Crystal record: Mg3RhPt2 (P-3m1)

The starting structure is a guess, made by putting other elements into another crystal's structure, and relaxing or resizing it with learned potentials.

Method
We optimised the atoms and lattice with plane-wave r2SCAN in our DFT code, keeping the symmetry. We then ran the hybrid HSE06 (our DFT code) on the result. For comparison we relaxed it with PBEsol (our DFT code) and the machine-learned potential SevenNet-0.

Computing times, on virtual CPUs of a shared AMD EPYC server
Method | k-points | One run
r2SCAN (our DFT code) | 8×8×3 | 49 s on 1 CPU
r2SCAN (VASP) | 8×8×3 | not given
PBEsol (our DFT code) | 8×8×3 | 29 s on 1 CPU
r2SCAN+SOC (our DFT code) | 8×8×3 | 79 s on 2 CPUs
HSE06 (our DFT code) | 8×8×3 | 36 s on 8 CPUs
SevenNet-0 | n/a | under 1 s on 1 CPU
One run is the wall time to compute the 12-atom cell from scratch, at fixed geometry with those k-points, plus any analysis of its bands, orbitals and charges, which differs between methods.

HSE06 tends to make a metal's bands too wide and its moments too large, so a GGA is often nearer to measurement. The density of states is a broadened average over interpolated bands, and can be 20% or more from the value at the Fermi level itself.

Properties
Property | Method and value
Formation energy (eV/atom) | r2SCAN gives −0.799, PBEsol gives −0.704, SevenNet-0 gives −0.727
Volume per atom (Å³) | r2SCAN gives 15.08, PBEsol gives 14.97, SevenNet-0 gives 15.60
Bulk modulus (GPa) | PBEsol gives 134, SevenNet-0 gives 120
Density of states within 0.4 eV of E_F (states/eV per atom) | r2SCAN gives 0.23, HSE06 gives 0.18, PBEsol gives 0.24
Shear modulus (GPa) | PBEsol gives 66, SevenNet-0 gives 20
Debye temperature from elasticity (K) | PBEsol gives 337, SevenNet-0 gives 193
Highest phonon at Γ (cm⁻¹) | PBEsol gives 326, SevenNet-0 gives 284

It has no band gap in r2SCAN. It has none in HSE06 either.

Stability
At 0 K, PBEsol finds no imaginary vibration at the zone centre.

Structure
{"space_group": "P-3m1 (No. 164)", "abc_angstrom": [4.404, 4.404, 10.778], "angles": [90, 90, 120], "sites": [["Mg", "2c", 0, 0, 0.2477], ["Mg", "2d", 0.6667, 0.3333, 0.0826], ["Mg", "2d", 0.3333, 0.6667, 0.4149], ["Rh", "2d", 0.3333, 0.6667, 0.167], ["Pt", "1a", 0, 0, 0], ["Pt", "1b", 0, 0, 0.5], ["Pt", "2d", 0.6667, 0.3333, 0.3327]]}